Relaxed structures: Fm-3m SrO(100) on C2221 Y3TaO7(010)

4 cells of SrO(100) on 1 of Y3TaO7(010), with [01-1] along [001]; the film is strained by +2.3% and +2.0% in the plane and −0.9% along its normal. The learned potential PET-MAD placed the film on the substrate, for up to three pairs of terminations. DFT then relaxed up to 6 Å on each side of the interface, with the rest of the substrate held and the rest of the film rigid, and the same atoms of each slab alone.

The interface (84 O, 28 Sr, 8 Ta and 24 Y atoms), relaxed in r2SCAN+rVV10:
144
Lattice="7.4245 0 0 0 7.4513 0 0 0 53.76" pbc="T T F"
O 1.857 7.445 7.374
Y 1.898 1.614 8.653
Y 1.816 5.825 8.656
O 1.857 3.72 9.401
O 3.884 1.573 9.701
O 7.311 1.581 9.661
O 3.827 5.861 9.666
O 7.254 5.867 9.709
O 1.857 7.448 10.277
Ta 3.769 0.025 10.84
Ta 7.372 7.423 10.84
Y 0.109 3.518 10.923
Y 3.6 3.925 10.928
O 5.569 7.449 11.609
O 5.569 3.727 12.018
O 0.178 1.525 12.214
O 3.531 5.932 12.219
O 3.42 1.295 12.301
O 1.853 3.727 12.281
O 0.297 6.171 12.31
Y 5.521 1.727 13.316
Y 5.618 5.725 13.315
Y 1.804 1.944 13.682
Y 1.91 5.505 13.686
O 5.568 0 14.683
O 1.856 0 14.784
O 3.9 2.202 14.847
O 7.117 2.353 14.8
O 4.02 5.098 14.8
O 7.236 5.249 14.847
O 1.856 3.726 15.431
Y 3.712 0.195 16.136
Ta 0 3.718 16.136
Ta 3.712 3.733 16.136
Y 0 7.256 16.136
O 5.568 3.726 16.84
O 3.524 2.202 17.423
O 0.188 5.249 17.423
O 5.568 0 17.487
O 0.308 2.353 17.471
O 3.405 5.098 17.471
O 1.856 0 17.588
Y 5.622 1.991 18.568
Y 5.515 5.46 18.568
Y 1.91 1.735 18.936
Y 1.802 5.716 18.936
O 5.568 3.726 19.916
O 4.02 1.372 20.034
O 1.856 3.726 20.018
O 7.117 6.079 20.034
O 7.236 1.524 20.081
O 3.9 5.928 20.081
O 1.856 0 20.664
Ta 3.712 0.008 21.369
Y 0 3.531 21.369
Y 3.712 3.921 21.369
Ta 0 7.444 21.369
O 5.568 0 22.073
O 3.405 1.372 22.704
O 0.188 1.524 22.657
O 5.568 3.726 22.72
O 3.524 5.928 22.657
O 0.308 6.079 22.704
O 1.856 3.726 22.821
Y 5.542 1.791 23.805
Y 5.593 5.664 23.788
Y 1.804 2.013 24.196
Y 1.912 5.439 24.19
O 5.55 7.447 25.063
O 3.897 2.22 25.274
O 3.967 5.142 25.303
O 7.235 5.234 25.269
O 7.181 2.254 25.368
O 1.861 7.449 25.397
O 1.852 3.731 25.896
Y 3.833 0.261 26.418
Y 7.293 7.208 26.385
Ta 0.059 3.713 26.739
Ta 3.658 3.768 26.721
O 5.569 3.733 27.092
O 5.58 0.03 27.802
O 3.567 2.127 27.859
O 0.136 5.365 27.854
O 3.469 5.155 28.007
O 0.259 2.421 28.108
Y 5.603 1.977 28.863
Y 5.531 5.526 28.854
O 5.522 3.754 29.881
O 5.59 1.474 31.043
O 5.568 6.037 31.031
Sr 0.17 3.734 31.075
Sr 3.502 3.754 31.097
Sr 0.135 0.015 31.215
Sr 3.588 0.033 31.222
O 1.858 1.896 31.337
O 1.847 5.597 31.331
Sr 5.568 1.877 33.609
O 7.381 3.747 33.625
O 3.747 3.75 33.633
Sr 5.566 5.621 33.607
O 0.008 0.02 33.691
O 3.701 0.023 33.687
Sr 1.85 1.897 33.736
Sr 1.85 5.598 33.734
Sr 3.709 0.022 36.219
Sr 7.421 0.022 36.219
O 1.853 1.885 36.219
O 5.565 1.885 36.219
Sr 3.709 3.748 36.219
Sr 7.421 3.748 36.219
O 1.853 5.611 36.219
O 5.565 5.611 36.219
O 3.709 0.022 38.772
O 7.421 0.022 38.772
Sr 1.853 1.885 38.772
Sr 5.565 1.885 38.772
O 3.709 3.748 38.772
O 7.421 3.748 38.772
Sr 1.853 5.611 38.772
Sr 5.565 5.611 38.772
Sr 3.709 0.022 41.324
Sr 7.421 0.022 41.324
O 1.853 1.885 41.324
O 5.565 1.885 41.324
Sr 3.709 3.748 41.324
Sr 7.421 3.748 41.324
O 1.853 5.611 41.324
O 5.565 5.611 41.324
O 3.706 0.023 43.881
O 7.418 0.023 43.881
Sr 1.855 1.888 43.878
Sr 5.567 1.888 43.878
O 3.706 3.748 43.881
O 7.418 3.748 43.881
Sr 1.855 5.614 43.878
Sr 5.567 5.614 43.878
O 1.851 1.879 46.334
O 5.563 1.879 46.334
O 1.851 5.605 46.334
O 5.563 5.605 46.334
Sr 3.708 0.023 46.393
Sr 7.42 0.023 46.393
Sr 3.708 3.748 46.393
Sr 7.42 3.748 46.393

The strained slab of Fm-3m SrO(100) alone (28 O and 28 Sr atoms), relaxed in r2SCAN+rVV10:
56
Lattice="7.4245 0 0 0 7.4513 0 0 0 28.8" pbc="T T F"
Sr 3.71 0.024 6.79
Sr 7.423 0.024 6.79
O 1.854 1.883 6.842
O 5.566 1.883 6.842
Sr 3.71 3.749 6.79
Sr 7.423 3.749 6.79
O 1.854 5.609 6.842
O 5.566 5.609 6.842
O 3.71 0.023 9.279
O 7.423 0.023 9.279
Sr 1.854 1.886 9.304
Sr 5.566 1.886 9.304
O 3.71 3.749 9.279
O 7.423 3.749 9.279
Sr 1.854 5.612 9.304
Sr 5.566 5.612 9.304
Sr 3.711 0.023 11.848
Sr 7.423 0.023 11.848
O 1.855 1.886 11.848
O 5.567 1.886 11.848
Sr 3.711 3.749 11.848
Sr 7.423 3.749 11.848
O 1.855 5.612 11.848
O 5.567 5.612 11.848
O 3.711 0.023 14.4
O 7.423 0.023 14.4
Sr 1.855 1.886 14.4
Sr 5.567 1.886 14.4
O 3.711 3.749 14.4
O 7.423 3.749 14.4
Sr 1.855 5.612 14.4
Sr 5.567 5.612 14.4
Sr 3.711 0.023 16.952
Sr 7.423 0.023 16.952
O 1.855 1.886 16.952
O 5.567 1.886 16.952
Sr 3.711 3.749 16.952
Sr 7.423 3.749 16.952
O 1.855 5.612 16.952
O 5.567 5.612 16.952
O 3.708 0.023 19.51
O 7.42 0.023 19.51
Sr 1.857 1.889 19.506
Sr 5.569 1.889 19.506
O 3.708 3.749 19.51
O 7.42 3.749 19.51
Sr 1.857 5.614 19.506
Sr 5.569 5.614 19.506
Sr 3.71 0.024 22.022
Sr 7.422 0.024 22.022
O 1.853 1.88 21.963
O 5.565 1.88 21.963
Sr 3.71 3.749 22.022
Sr 7.422 3.749 22.022
O 1.853 5.605 21.963
O 5.565 5.605 21.963
